Relaxed structures: Pnma LaCrO3(001) on R-3c LaAlO3(10-14)

1 cell of LaCrO3(001) on 1 of LaAlO3(10-14), with [100] along [1-210]; the film is strained by −2.2% and −2.4% in the plane and +1.8% along its normal. The learned potential PET-MAD placed the film on the substrate, for up to three pairs of terminations. DFT then relaxed up to 6 Å on each side of the interface, with the rest of the substrate held and the rest of the film rigid, and the same atoms of each slab alone.

The strained slab of Pnma LaCrO3(001) alone (14 Cr, 14 La and 42 O atoms), relaxed in r2SCAN+rVV10:
70
Lattice="5.3496 0 0 0 7.5583 0 0 0 32" pbc="T T F"
O 1.847 3.832 6.589
O 1.844 7.508 6.589
O 5.269 1.893 7.202
La 2.726 1.891 7.534
Cr 0.243 0.055 7.619
Cr 0.245 3.727 7.618
La 2.773 5.67 7.585
O 0.082 5.669 7.764
O 3.991 0.16 8.864
O 3.989 3.621 8.867
O 1.236 0.282 9.183
O 1.235 3.5 9.183
O 2.623 5.671 9.999
La 0.089 5.67 10.334
La 5.292 1.891 10.41
Cr 2.732 3.79 10.391
Cr 2.731 7.551 10.391
O 2.798 1.891 10.76
O 4.163 4.073 11.685
O 4.162 7.268 11.684
O 1.494 4.033 11.901
O 1.492 7.307 11.9
O 0.072 1.891 12.796
Cr 0.045 0.002 13.191
La 2.654 1.891 13.193
Cr 0.046 3.78 13.193
La 2.787 5.671 13.191
O 0.017 5.671 13.588
O 3.953 0.266 14.488
O 3.952 3.517 14.487
O 1.278 0.264 14.701
O 1.277 3.519 14.703
O 2.695 5.67 15.602
Cr 2.721 0.002 15.998
La 5.329 1.891 15.997
Cr 2.72 3.781 15.998
La 0.113 5.671 15.999
O 2.745 1.891 16.393
O 4.164 4.044 17.292
O 4.162 7.297 17.294
O 1.489 4.044 17.51
O 1.487 7.297 17.507
O 0.072 1.891 18.408
Cr 0.045 0.002 18.803
La 2.654 1.891 18.805
Cr 0.046 3.78 18.805
La 2.787 5.671 18.803
O 0.017 5.671 19.199
O 3.953 0.266 20.1
O 3.952 3.517 20.099
O 1.28 0.296 20.312
O 1.28 3.485 20.314
O 2.626 5.671 21.237
Cr 2.703 0.007 21.614
Cr 2.703 3.777 21.614
La 0.122 5.671 21.594
La 0.011 1.892 21.671
O 2.801 1.892 22.006
O 4.182 4.045 22.82
O 4.18 7.29 22.823
O 1.43 3.956 23.156
O 1.426 7.386 23.153
O 0.194 1.892 24.366
La 2.707 1.895 24.433
Cr 5.217 3.855 24.406
Cr 5.217 7.49 24.407
La 2.718 5.674 24.52
O 0.315 5.672 24.92
O 3.632 0.053 25.448
O 3.633 3.732 25.447

The interface (14 Al, 14 Cr, 28 La and 84 O atoms), relaxed in r2SCAN+rVV10:
140
Lattice="5.3496 0 0 0 7.5583 0 0 0 51.2" pbc="T T F"
O 4.331 3.742 6.764
O 4.316 7.544 6.808
O 2.484 1.871 7.672
O 2.603 5.635 7.732
La 5.268 5.641 7.729
La 5.292 1.87 7.765
Al 2.841 3.738 7.854
Al 2.821 7.549 7.877
O 1.307 3.794 9.03
O 1.249 7.492 8.954
O 3.873 0.053 9.347
O 3.935 3.668 9.28
O 0.126 1.863 10.49
La 2.646 1.879 10.515
Al 5.344 3.751 10.471
La 2.647 5.626 10.468
O 5.26 5.645 10.451
Al 0.007 7.535 10.469
O 1.434 7.44 11.712
O 4.011 3.67 11.825
O 1.331 3.849 11.814
O 4.123 0.06 11.932
La 0 1.868 13.145
O 2.524 1.868 13.145
Al 2.675 3.758 13.145
La 0 5.647 13.145
O 2.825 5.647 13.145
Al 2.675 7.537 13.145
O 4.087 3.655 14.405
O 1.262 7.434 14.405
O 3.937 0.089 14.555
O 1.413 3.868 14.555
O 0.15 1.875 15.815
La 2.675 1.875 15.815
Al 0 3.765 15.815
La 2.675 5.654 15.815
O 5.199 5.654 15.815
Al 0 7.544 15.815
O 3.937 3.662 17.075
O 1.413 7.441 17.075
O 4.087 0.096 17.225
O 1.262 3.875 17.225
La 0 1.882 18.485
O 2.524 1.882 18.485
Al 2.675 3.772 18.485
La 0 5.662 18.485
O 2.825 5.662 18.485
Al 2.675 7.551 18.485
O 4.075 3.653 19.754
O 1.282 7.495 19.762
O 3.952 0.114 19.875
O 1.405 3.833 19.885
O 5.234 5.664 21.048
La 2.674 1.892 21.136
Al 5.34 7.538 21.149
O 0.096 1.886 21.233
Al 5.349 3.793 21.15
La 2.673 5.669 21.15
O 3.955 3.815 22.435
O 1.363 7.397 22.45
O 1.272 3.934 22.544
O 4.049 7.518 22.531
O 2.582 1.888 23.61
Al 2.665 0.019 23.814
La 5.344 1.887 23.816
Al 2.659 3.758 23.815
La 5.329 5.671 23.802
O 2.726 5.667 23.989
O 1.327 0.142 25.146
O 4.018 3.554 25.108
O 3.944 0.225 25.182
O 1.402 3.637 25.222
O 5.28 5.669 26.204
La 2.66 1.893 26.526
La 2.627 5.674 26.531
Cr 5.321 3.794 26.563
Cr 5.316 7.544 26.562
O 0.012 1.89 26.871
O 3.911 4.027 27.888
O 3.96 7.31 27.936
O 1.241 4.064 28.017
O 1.289 7.275 27.97
O 2.609 1.892 28.939
Cr 2.647 0.004 29.348
La 0.009 1.89 29.337
Cr 2.641 3.778 29.348
La 5.279 5.673 29.337
O 2.668 5.671 29.741
O 4.039 0.291 30.684
O 4.06 3.498 30.663
O 1.357 0.274 30.8
O 1.378 3.509 30.822
O 5.331 5.671 31.748
Cr 5.304 0.002 32.142
La 2.697 1.892 32.142
Cr 5.305 3.782 32.144
La 2.563 5.671 32.144
O 5.277 1.892 32.539
O 3.861 4.046 33.438
O 3.863 7.296 33.439
O 1.187 4.043 33.655
O 1.187 7.298 33.653
O 2.604 1.892 34.553
Cr 2.63 0.002 34.95
Cr 2.63 3.781 34.949
La 5.238 5.671 34.948
La 0.022 1.892 34.95
O 2.655 5.671 35.344
O 4.071 0.265 36.245
O 4.073 3.519 36.243
O 1.396 0.266 36.458
O 1.398 3.518 36.461
O 5.331 5.671 37.359
Cr 5.304 0.002 37.754
La 2.697 1.892 37.754
Cr 5.305 3.782 37.756
La 2.563 5.671 37.756
O 5.277 1.892 38.15
O 3.861 4.046 39.05
O 3.863 7.296 39.051
O 1.234 7.277 39.167
O 1.161 4.024 39.311
O 2.623 1.898 40.201
La 5.316 1.894 40.544
Cr 2.616 0.002 40.558
Cr 2.618 3.782 40.567
La 5.261 5.703 40.594
O 2.614 5.665 40.913
O 4.146 3.606 41.714
O 1.165 0.234 41.766
O 3.903 0.187 42.087
O 1.406 3.572 42.27
O 5.296 5.689 43.243
La 2.65 5.647 43.349
Cr 0.202 0.036 43.364
Cr 5.109 3.71 43.35
La 2.675 1.852 43.521
O 5.245 1.841 43.808
O 3.556 3.848 44.428
O 1.79 7.468 44.436

The strained slab of Pnma LaCrO3(001) alone (14 Cr, 14 La and 42 O atoms), relaxed in r2SCAN+rVV10:
70
Lattice="5.3496 0 0 0 7.5583 0 0 0 32" pbc="T T F"
O 3.546 0.071 6.565
O 1.734 3.718 6.584
O 5.324 5.674 7.235
La 2.638 5.683 7.484
La 2.651 1.899 7.633
Cr 0.148 3.831 7.631
Cr 5.134 7.519 7.614
O 5.311 1.896 7.766
O 3.833 4.001 8.795
O 1.419 7.361 8.826
O 1.085 3.942 9.247
O 4.168 7.38 9.199
O 2.644 1.894 10.053
Cr 2.644 0.009 10.39
La 5.344 1.871 10.354
Cr 2.657 3.779 10.391
La 5.302 5.67 10.421
O 2.64 5.674 10.748
O 4.126 3.537 11.652
O 1.277 0.259 11.766
O 3.95 0.27 11.823
O 1.452 3.533 11.939
O 5.337 5.672 12.798
Cr 5.31 0.002 13.193
La 2.702 1.892 13.193
Cr 5.31 3.782 13.195
La 2.569 5.672 13.195
O 5.282 1.892 13.589
O 3.867 4.046 14.489
O 3.868 7.297 14.49
O 1.192 4.044 14.705
O 1.193 7.299 14.703
O 2.61 1.893 15.604
Cr 2.635 0.003 16
La 0.027 1.892 16.001
Cr 2.635 3.782 15.999
La 5.244 5.672 15.999
O 2.66 5.672 16.395
O 4.077 0.266 17.296
O 4.079 3.519 17.294
O 1.402 0.266 17.509
O 1.404 3.519 17.512
O 5.337 5.672 18.41
Cr 5.31 0.002 18.805
La 2.702 1.892 18.805
Cr 5.31 3.782 18.807
La 2.569 5.672 18.806
O 5.282 1.892 19.201
O 3.867 4.046 20.101
O 3.868 7.297 20.102
O 1.239 7.277 20.217
O 1.166 4.025 20.362
O 2.629 1.898 21.252
Cr 2.621 0.002 21.609
La 5.321 1.895 21.595
Cr 2.624 3.783 21.618
La 5.266 5.704 21.645
O 2.619 5.666 21.963
O 1.17 0.234 22.816
O 4.151 3.606 22.765
O 3.908 0.188 23.137
O 1.412 3.572 23.32
O 5.302 5.689 24.294
Cr 0.207 0.037 24.415
Cr 5.114 3.711 24.401
La 2.655 5.647 24.4
La 2.68 1.852 24.572
O 5.25 1.841 24.858
O 3.561 3.848 25.479
O 1.795 7.469 25.486

The interface (14 Al, 14 Cr, 28 La and 84 O atoms), relaxed in r2SCAN+rVV10:
140
Lattice="5.3496 0 0 0 7.5583 0 0 0 51.2" pbc="T T F"
O 3.652 3.746 6.771
O 1.693 7.523 6.768
O 0.055 1.879 7.731
La 2.665 1.887 7.735
La 2.684 5.663 7.735
O 5.296 5.656 7.733
Al 5.129 3.759 7.855
Al 0.22 7.539 7.855
O 3.93 0.034 8.913
O 1.417 3.813 8.918
O 4.14 3.696 9.345
O 1.208 7.476 9.344
La 0.002 1.863 10.483
O 2.571 1.865 10.462
Al 2.689 3.753 10.467
O 2.78 5.645 10.46
La 5.347 5.641 10.484
Al 2.66 7.532 10.466
O 4.055 0.058 11.757
O 1.296 3.838 11.759
O 3.959 3.661 11.867
O 1.392 7.439 11.868
O 0.15 1.861 13.142
La 2.675 1.861 13.142
Al 0 3.75 13.142
La 2.675 5.64 13.142
O 5.199 5.64 13.142
Al 0 7.53 13.142
O 3.937 3.647 14.402
O 1.413 7.427 14.402
O 4.087 0.081 14.552
O 1.262 3.861 14.552
La 0 1.868 15.812
O 2.524 1.868 15.812
Al 2.675 3.758 15.812
La 0 5.647 15.812
O 2.825 5.647 15.812
Al 2.675 7.537 15.812
O 4.087 3.655 17.071
O 1.262 7.434 17.071
O 3.937 0.089 17.221
O 1.413 3.868 17.221
O 0.15 1.875 18.481
La 2.675 1.875 18.481
Al 0 3.765 18.481
La 2.675 5.654 18.481
O 5.199 5.654 18.481
Al 0 7.544 18.481
O 3.949 3.645 19.751
O 1.393 7.487 19.759
O 4.072 0.106 19.871
O 1.27 3.826 19.881
O 2.79 5.657 21.046
La 0 1.885 21.132
Al 2.675 3.785 21.147
La 0.001 5.662 21.147
Al 2.683 7.53 21.145
O 2.578 1.878 21.229
O 4.067 3.807 22.431
O 1.309 7.39 22.446
O 1.401 3.925 22.54
O 3.973 7.511 22.528
O 0.09 1.88 23.608
Al 0.007 0.011 23.811
La 2.678 1.879 23.812
Al 0.013 3.75 23.811
La 2.693 5.664 23.798
O 5.297 5.659 23.984
O 1.345 0.133 25.142
O 4.004 3.548 25.105
O 4.077 0.214 25.178
O 1.27 3.628 25.218
O 2.738 5.66 26.202
La 0.011 1.884 26.522
La 0.044 5.665 26.527
Cr 2.702 3.785 26.558
Cr 2.707 7.535 26.558
O 2.662 1.881 26.866
O 4.107 4.019 27.886
O 4.061 7.299 27.932
O 1.428 4.053 28.01
O 1.383 7.268 27.967
O 0.059 1.882 28.934
La 2.662 1.88 29.332
Cr 0.03 3.768 29.344
La 2.74 5.662 29.332
Cr 0.025 7.553 29.345
O 0.005 5.661 29.738
O 3.979 0.281 30.68
O 3.962 3.487 30.66
O 1.312 0.264 30.798
O 1.295 3.498 30.814
O 2.689 5.661 31.744
La 5.324 1.882 32.138
Cr 2.716 3.772 32.139
La 0.108 5.661 32.14
Cr 2.716 7.55 32.14
O 2.744 1.882 32.535
O 4.158 4.035 33.435
O 4.159 7.286 33.434
O 1.484 4.033 33.649
O 1.484 7.288 33.651
O 0.067 1.881 34.549
La 2.649 1.882 34.946
Cr 0.041 3.771 34.946
La 2.782 5.66 34.944
Cr 0.041 7.551 34.945
O 0.016 5.661 35.34
O 3.947 0.255 36.239
O 3.949 3.508 36.241
O 1.272 0.255 36.457
O 1.275 3.508 36.454
O 2.689 5.661 37.355
La 5.324 1.882 37.75
Cr 2.716 3.772 37.75
La 0.108 5.661 37.752
Cr 2.716 7.55 37.752
O 2.744 1.882 38.146
O 4.158 4.035 39.047
O 4.159 7.286 39.046
O 1.437 4.055 39.163
O 1.51 7.308 39.307
O 0.048 1.876 40.197
La 2.704 1.879 40.54
Cr 0.055 3.772 40.554
La 2.76 5.629 40.59
Cr 0.053 7.549 40.563
O 0.057 5.667 40.909
O 3.875 0.168 41.71
O 1.506 3.54 41.762
O 4.118 3.586 42.083
O 1.265 0.201 42.266
O 2.724 5.643 43.239
Cr 2.912 0.063 43.346
La 0.021 5.685 43.345
Cr 2.469 3.737 43.36
La 5.346 1.922 43.517
O 2.775 1.933 43.804
O 0.881 3.864 44.432
O 4.465 7.484 44.424
